Relaxed surfaces of Ca2Th2Y6Sc2C15 (P2/m)

Miller indices refer to the conventional cell with roughly a = 13.7 Å, b = 3.6 Å, c = 19.5 Å, beta = 120.0°. A slab's termination, or an adsorbate's site, needn't be the most stable one. Unless it was free, the lattice is the bulk crystal's, which may come from another functional.

A (001) slab (30 C, 4 Ca, 4 Sc, 4 Th and 12 Y atoms), relaxed in RPBE:
54
Lattice="3.7038 0 0 0 13.7933 0 0 0 31.9042" pbc="T T F"
C 1.852 13.395 7.805
C 1.852 12.117 7.865
Ca 0 6.401 8.319
Y 1.852 1.918 8.637
Th 1.852 9.708 8.86
C 1.852 4.308 8.977
Y 0 12.913 9.573
C 1.852 5.44 9.662
C 0 8.431 10.032
C 0 1.471 10.166
C 1.852 11.415 10.628
Y 0 3.911 10.805
Th 1.852 7.195 11.442
C 1.852 12.409 11.514
Y 1.852 1.108 11.91
Ca 0 10.324 11.971
C 1.852 3.489 12.472
C 1.852 4.817 12.704
C 1.852 8.884 13.434
C 1.852 10.146 13.827
Y 0 3.289 14.262
Sc 1.852 12.302 14.486
C 1.852 0.977 14.691
Sc 1.852 6.188 14.95
Y 0 9.493 15.406
C 1.852 2.086 15.467
C 0 5.001 15.952
C 0 11.898 15.952
C 1.852 7.916 16.437
Y 0 0.509 16.498
Sc 1.852 3.814 16.954
C 1.852 9.025 17.213
Sc 1.852 11.493 17.419
Y 0 6.713 17.642
C 1.852 13.65 18.077
C 1.852 1.118 18.47
C 1.852 5.185 19.2
C 1.852 6.513 19.432
Ca 0 13.471 19.933
Y 1.852 8.894 19.994
C 1.852 11.387 20.391
Th 1.852 2.807 20.463
Y 0 6.091 21.099
C 1.852 12.381 21.277
C 0 8.531 21.738
C 0 1.571 21.873
C 1.852 4.562 22.242
Y 0 10.883 22.332
C 1.852 5.694 22.927
Th 1.852 0.294 23.044
Y 1.852 8.084 23.267
Ca 0 3.601 23.585
C 1.852 11.678 24.04
C 1.852 10.4 24.099

A (001) slab with N added as an adsorbate (60 C, 8 Ca, 1 N, 8 Sc, 8 Th and 24 Y atoms), relaxed in RPBE with the first 84 atoms held:
109
Lattice="7.4076 0 0 0 13.7933 0 0 0 31.9042" pbc="T T F"
C 1.852 12.117 6.615
C 5.556 12.117 6.615
C 1.852 13.395 6.555
C 5.556 13.395 6.555
Ca 0 6.401 7.069
Ca 3.704 6.401 7.069
Y 1.852 1.918 7.387
Y 5.556 1.918 7.387
Th 1.852 9.708 7.61
Th 5.556 9.708 7.61
C 1.852 4.308 7.727
C 5.556 4.308 7.727
Y 0 12.913 8.323
Y 3.704 12.913 8.323
C 1.852 5.44 8.412
C 5.556 5.44 8.412
C 0 8.431 8.782
C 3.704 8.431 8.782
C 0 1.471 8.916
C 3.704 1.471 8.916
C 1.852 11.415 9.378
C 5.556 11.415 9.378
Y 0 3.911 9.555
Y 3.704 3.911 9.555
Th 1.852 7.195 10.192
Th 5.556 7.195 10.192
C 1.852 12.409 10.264
C 5.556 12.409 10.264
Y 1.852 1.108 10.66
Y 5.556 1.108 10.66
Ca 0 10.324 10.721
Ca 3.704 10.324 10.721
C 1.852 3.489 11.222
C 5.556 3.489 11.222
C 1.852 4.817 11.454
C 5.556 4.817 11.454
C 1.852 8.884 12.184
C 5.556 8.884 12.184
C 1.852 10.146 12.577
C 5.556 10.146 12.577
Y 0 3.289 13.012
Y 3.704 3.289 13.012
Sc 1.852 12.302 13.236
Sc 5.556 12.302 13.236
C 1.852 0.977 13.441
C 5.556 0.977 13.441
Sc 1.852 6.188 13.7
Sc 5.556 6.188 13.7
C 1.852 2.086 14.217
C 5.556 2.086 14.217
Y 0 9.493 14.156
Y 3.704 9.493 14.156
C 0 5.001 14.702
C 3.704 5.001 14.702
C 0 11.898 14.702
C 3.704 11.898 14.702
Y 0 0.509 15.248
Y 3.704 0.509 15.248
C 1.852 7.916 15.187
C 5.556 7.916 15.187
Sc 1.852 3.814 15.704
Sc 5.556 3.814 15.704
C 1.852 9.025 15.963
C 5.556 9.025 15.963
Sc 1.852 11.493 16.169
Sc 5.556 11.493 16.169
Y 0 6.713 16.392
Y 3.704 6.713 16.392
C 1.852 13.65 16.827
C 5.556 13.65 16.827
C 1.852 1.118 17.22
C 5.556 1.118 17.22
C 1.852 5.185 17.95
C 5.556 5.185 17.95
C 1.852 6.513 18.182
C 5.556 6.513 18.182
Y 1.852 8.894 18.744
Y 5.556 8.894 18.744
Ca 0 13.471 18.683
Ca 3.704 13.471 18.683
C 1.852 11.387 19.141
C 5.556 11.387 19.141
Th 1.852 2.807 19.213
Th 5.556 2.807 19.213
Y 0 6.129 19.853
Y 3.704 6.102 19.866
C 1.846 12.364 20.032
C 5.563 12.364 20.032
C 3.704 1.674 20.267
C 0 8.545 20.494
C 3.704 8.538 20.51
C 0 1.69 20.598
C 1.885 4.568 21.017
C 5.523 4.568 21.017
Y 0 10.887 21.109
Y 3.704 10.885 21.118
C 1.849 5.691 21.706
C 5.559 5.691 21.706
Th 1.933 0.333 21.951
Th 5.475 0.333 21.951
Y 1.85 8.084 22.029
Y 5.558 8.085 22.029
Ca 3.704 3.391 22.288
Ca 0 3.655 22.28
C 1.835 11.653 22.83
C 5.572 11.653 22.83
C 1.851 10.378 22.877
C 5.557 10.378 22.876
N 3.704 1.175 23.004

A (001) slab with N added as an adsorbate (60 C, 8 Ca, 1 N, 8 Sc, 8 Th and 24 Y atoms), relaxed in RPBE with the first 84 atoms held:
109
Lattice="7.4076 0 0 0 13.7933 0 0 0 31.9042" pbc="T T F"
C 1.852 12.117 6.615
C 5.556 12.117 6.615
C 1.852 13.395 6.555
C 5.556 13.395 6.555
Ca 0 6.401 7.069
Ca 3.704 6.401 7.069
Y 1.852 1.918 7.387
Y 5.556 1.918 7.387
Th 1.852 9.708 7.61
Th 5.556 9.708 7.61
C 1.852 4.308 7.727
C 5.556 4.308 7.727
Y 0 12.913 8.323
Y 3.704 12.913 8.323
C 1.852 5.44 8.412
C 5.556 5.44 8.412
C 0 8.431 8.782
C 3.704 8.431 8.782
C 0 1.471 8.916
C 3.704 1.471 8.916
C 1.852 11.415 9.378
C 5.556 11.415 9.378
Y 0 3.911 9.555
Y 3.704 3.911 9.555
Th 1.852 7.195 10.192
Th 5.556 7.195 10.192
C 1.852 12.409 10.264
C 5.556 12.409 10.264
Y 1.852 1.108 10.66
Y 5.556 1.108 10.66
Ca 0 10.324 10.721
Ca 3.704 10.324 10.721
C 1.852 3.489 11.222
C 5.556 3.489 11.222
C 1.852 4.817 11.454
C 5.556 4.817 11.454
C 1.852 8.884 12.184
C 5.556 8.884 12.184
C 1.852 10.146 12.577
C 5.556 10.146 12.577
Y 0 3.289 13.012
Y 3.704 3.289 13.012
Sc 1.852 12.302 13.236
Sc 5.556 12.302 13.236
C 1.852 0.977 13.441
C 5.556 0.977 13.441
Sc 1.852 6.188 13.7
Sc 5.556 6.188 13.7
C 1.852 2.086 14.217
C 5.556 2.086 14.217
Y 0 9.493 14.156
Y 3.704 9.493 14.156
C 0 5.001 14.702
C 3.704 5.001 14.702
C 0 11.898 14.702
C 3.704 11.898 14.702
Y 0 0.509 15.248
Y 3.704 0.509 15.248
C 1.852 7.916 15.187
C 5.556 7.916 15.187
Sc 1.852 3.814 15.704
Sc 5.556 3.814 15.704
C 1.852 9.025 15.963
C 5.556 9.025 15.963
Sc 1.852 11.493 16.169
Sc 5.556 11.493 16.169
Y 0 6.713 16.392
Y 3.704 6.713 16.392
C 1.852 13.65 16.827
C 5.556 13.65 16.827
C 1.852 1.118 17.22
C 5.556 1.118 17.22
C 1.852 5.185 17.95
C 5.556 5.185 17.95
C 1.852 6.513 18.182
C 5.556 6.513 18.182
Y 1.852 8.894 18.744
Y 5.556 8.894 18.744
Ca 0 13.471 18.683
Ca 3.704 13.471 18.683
C 1.852 11.387 19.141
C 5.556 11.387 19.141
Th 1.852 2.807 19.213
Th 5.556 2.807 19.213
Y 0 6.108 19.854
Y 3.704 6.108 19.855
C 1.852 12.351 20.022
C 5.556 12.395 20.023
C 3.773 1.585 20.536
C 7.338 1.584 20.536
C 0.002 8.543 20.502
C 3.702 8.543 20.502
C 1.852 4.612 20.917
C 5.556 4.549 21.117
Y 3.719 10.896 21.108
Y 7.392 10.895 21.108
C 1.852 5.722 21.629
Th 5.556 0.279 21.735
C 5.556 5.68 21.764
Th 1.852 0.44 22.016
Y 1.852 8.093 22.022
Y 5.556 8.108 22.026
Ca 0.183 3.531 22.415
Ca 3.521 3.531 22.414
C 5.556 11.691 22.821
C 1.852 10.4 22.873
C 5.556 10.412 22.867
C 1.852 11.675 22.886
N 1.852 2.219 23.198

A (001) slab (60 C, 8 Ca, 8 Sc, 8 Th and 24 Y atoms), relaxed in RPBE with the first 84 atoms held:
108
Lattice="7.4076 0 0 0 13.7933 0 0 0 31.9042" pbc="T T F"
C 1.852 12.117 6.615
C 5.556 12.117 6.615
C 1.852 13.395 6.555
C 5.556 13.395 6.555
Ca 0 6.401 7.069
Ca 3.704 6.401 7.069
Y 1.852 1.918 7.387
Y 5.556 1.918 7.387
Th 1.852 9.708 7.61
Th 5.556 9.708 7.61
C 1.852 4.308 7.727
C 5.556 4.308 7.727
Y 0 12.913 8.323
Y 3.704 12.913 8.323
C 1.852 5.44 8.412
C 5.556 5.44 8.412
C 0 8.431 8.782
C 3.704 8.431 8.782
C 0 1.471 8.916
C 3.704 1.471 8.916
C 1.852 11.415 9.378
C 5.556 11.415 9.378
Y 0 3.911 9.555
Y 3.704 3.911 9.555
Th 1.852 7.195 10.192
Th 5.556 7.195 10.192
C 1.852 12.409 10.264
C 5.556 12.409 10.264
Y 1.852 1.108 10.66
Y 5.556 1.108 10.66
Ca 0 10.324 10.721
Ca 3.704 10.324 10.721
C 1.852 3.489 11.222
C 5.556 3.489 11.222
C 1.852 4.817 11.454
C 5.556 4.817 11.454
C 1.852 8.884 12.184
C 5.556 8.884 12.184
C 1.852 10.146 12.577
C 5.556 10.146 12.577
Y 0 3.289 13.012
Y 3.704 3.289 13.012
Sc 1.852 12.302 13.236
Sc 5.556 12.302 13.236
C 1.852 0.977 13.441
C 5.556 0.977 13.441
Sc 1.852 6.188 13.7
Sc 5.556 6.188 13.7
C 1.852 2.086 14.217
C 5.556 2.086 14.217
Y 0 9.493 14.156
Y 3.704 9.493 14.156
C 0 5.001 14.702
C 3.704 5.001 14.702
C 0 11.898 14.702
C 3.704 11.898 14.702
Y 0 0.509 15.248
Y 3.704 0.509 15.248
C 1.852 7.916 15.187
C 5.556 7.916 15.187
Sc 1.852 3.814 15.704
Sc 5.556 3.814 15.704
C 1.852 9.025 15.963
C 5.556 9.025 15.963
Sc 1.852 11.493 16.169
Sc 5.556 11.493 16.169
Y 0 6.713 16.392
Y 3.704 6.713 16.392
C 1.852 13.65 16.827
C 5.556 13.65 16.827
C 1.852 1.118 17.22
C 5.556 1.118 17.22
C 1.852 5.185 17.95
C 5.556 5.185 17.95
C 1.852 6.513 18.182
C 5.556 6.513 18.182
Y 1.852 8.894 18.744
Y 5.556 8.894 18.744
Ca 0 13.471 18.683
Ca 3.704 13.471 18.683
C 1.852 11.387 19.141
C 5.556 11.387 19.141
Th 1.852 2.807 19.213
Th 5.556 2.807 19.213
Y 0 6.093 19.85
Y 3.704 6.093 19.85
C 1.852 12.381 20.026
C 5.556 12.382 20.026
C 0 8.531 20.49
C 3.704 8.531 20.49
C 0 1.571 20.625
C 3.704 1.571 20.625
C 1.852 4.563 20.993
C 5.556 4.563 20.993
Y 0 10.882 21.084
Y 3.704 10.881 21.082
C 1.852 5.695 21.677
C 5.556 5.695 21.677
Th 1.852 0.294 21.796
Th 5.556 0.294 21.796
Y 1.852 8.084 22.02
Y 5.556 8.085 22.02
Ca 0 3.599 22.333
Ca 3.704 3.599 22.333
C 1.851 11.678 22.793
C 5.557 11.678 22.793
C 1.852 10.4 22.852
C 5.556 10.401 22.852
